Relaxed structures from a DFT study of SiH2 adsorbed on bare anatase TiO2(101)

They can include metastable forms and reference structures, such as a clean host or a free molecule. Learned potentials proposed many of the starting structures, and made any amorphous part.

A slab (H2O96SiTi48), relaxed in r2SCAN+rVV10 with the first 36 atoms held:
147
Lattice="11.3252 0 0 0 10.2475 0 0 0 30" pbc="T T F"
O 3.773 1.525 5
O 7.548 1.525 5
O 11.323 1.525 5
O 1.885 6.649 5
O 5.661 6.649 5
O 9.436 6.649 5
O 1.886 3.627 5.66
O 5.661 3.627 5.66
O 9.436 3.627 5.66
O 3.773 8.751 5.66
O 7.548 8.751 5.66
O 11.323 8.751 5.66
Ti 3.774 3.12 5.878
Ti 7.549 3.12 5.878
Ti 11.324 3.12 5.878
Ti 1.886 8.243 5.878
Ti 5.661 8.243 5.878
Ti 9.436 8.243 5.878
Ti 3.773 0.345 6.408
Ti 7.548 0.345 6.408
Ti 11.323 0.345 6.408
O 3.773 5.083 6.402
O 7.548 5.083 6.402
O 11.323 5.083 6.402
Ti 1.885 5.469 6.408
Ti 5.66 5.469 6.408
Ti 9.435 5.469 6.408
O 1.886 10.207 6.402
O 5.661 10.207 6.402
O 9.436 10.207 6.402
O 3.773 2.171 7.378
O 7.549 2.171 7.378
O 11.324 2.171 7.378
O 1.886 7.295 7.378
O 5.661 7.295 7.378
O 9.436 7.295 7.378
O 1.888 5.036 8.451
O 5.661 5.036 8.458
O 9.434 5.036 8.451
O 3.775 10.162 8.453
O 7.547 10.162 8.453
O 11.324 10.163 8.453
Ti 3.78 1.659 9.317
Ti 7.543 1.659 9.317
Ti 11.324 1.66 9.315
Ti 1.889 6.795 9.302
Ti 5.661 6.783 9.318
Ti 9.434 6.795 9.302
O 1.887 2.057 9.383
O 5.661 2.058 9.389
O 9.435 2.057 9.383
O 3.773 7.179 9.389
O 7.549 7.179 9.389
O 11.324 7.179 9.387
O 3.774 3.562 9.943
O 7.548 3.562 9.943
O 11.324 3.564 9.93
O 1.887 8.687 9.931
O 5.661 8.688 9.935
O 9.436 8.687 9.931
Ti 1.888 3.929 9.979
Ti 5.661 3.944 10.002
Ti 9.435 3.929 9.979
Ti 3.776 9.065 9.994
Ti 7.546 9.065 9.994
Ti 11.324 9.062 9.991
O 1.888 5.723 10.849
O 9.435 5.724 10.849
O -0.001 0.605 10.857
O 3.775 0.601 10.855
O 7.548 0.601 10.855
O 5.662 5.725 10.861
O 1.874 3.507 11.969
O 5.661 3.515 11.982
O 9.449 3.507 11.969
O -0.001 8.639 11.956
O 3.775 8.638 11.966
O 7.548 8.638 11.966
Ti 1.892 5.332 12.738
Ti 9.432 5.332 12.738
Ti -0.001 0.168 12.791
Ti 3.794 0.163 12.798
Ti 7.529 0.163 12.798
Ti 5.662 5.3 12.8
O 5.662 0.549 12.891
O 1.889 0.554 12.889
O 9.434 0.554 12.888
O -0.001 5.662 12.892
O 3.775 5.665 12.897
O 7.548 5.665 12.898
O 3.779 2.057 13.43
O 7.545 2.057 13.43
O 1.889 7.181 13.421
O 5.662 7.179 13.433
O 9.434 7.181 13.421
O -0.001 2.048 13.477
Ti 1.898 2.417 13.457
Ti 9.426 2.417 13.457
Ti 5.662 2.462 13.51
Ti -0.001 7.564 13.475
Ti 3.78 7.572 13.49
Ti 7.543 7.572 13.49
O 1.911 4.217 14.376
O 5.662 4.197 14.405
O 9.413 4.217 14.376
O 0 9.317 14.356
O 3.796 9.319 14.374
O 7.528 9.319 14.374
O -0.001 7.059 15.423
O 3.783 7.063 15.446
O 7.541 7.063 15.447
O 5.662 1.933 15.465
O 1.954 1.96 15.466
O 9.37 1.96 15.466
Ti 1.885 3.87 16.201
Ti 9.439 3.87 16.201
Ti -0.001 8.88 16.333
Ti 5.662 3.773 16.388
O 0 4.169 16.368
Ti 3.804 8.873 16.369
Ti 7.52 8.873 16.368
O 1.898 9.31 16.369
O 9.427 9.309 16.369
O 3.747 4.084 16.542
O 7.577 4.085 16.542
O 5.662 9.286 16.474
Ti 1.905 0.916 16.89
Ti 9.42 0.916 16.89
Ti 0 6.139 16.943
Ti 5.662 1.024 16.984
Ti 3.779 6.116 16.955
Ti 7.545 6.116 16.955
O 0 0.433 17.129
O 1.879 5.618 17.108
O 5.662 5.614 17.118
O 9.445 5.618 17.108
O 3.743 0.521 17.189
O 7.582 0.521 17.188
O 0 7.743 17.79
O 3.76 7.712 17.812
O 7.564 7.712 17.812
O 1.435 2.546 17.899
O 9.889 2.546 17.899
O 5.662 2.58 17.854
Si 0 2.815 18.701
H -0.001 4.238 19.127
H -0.001 1.908 19.867
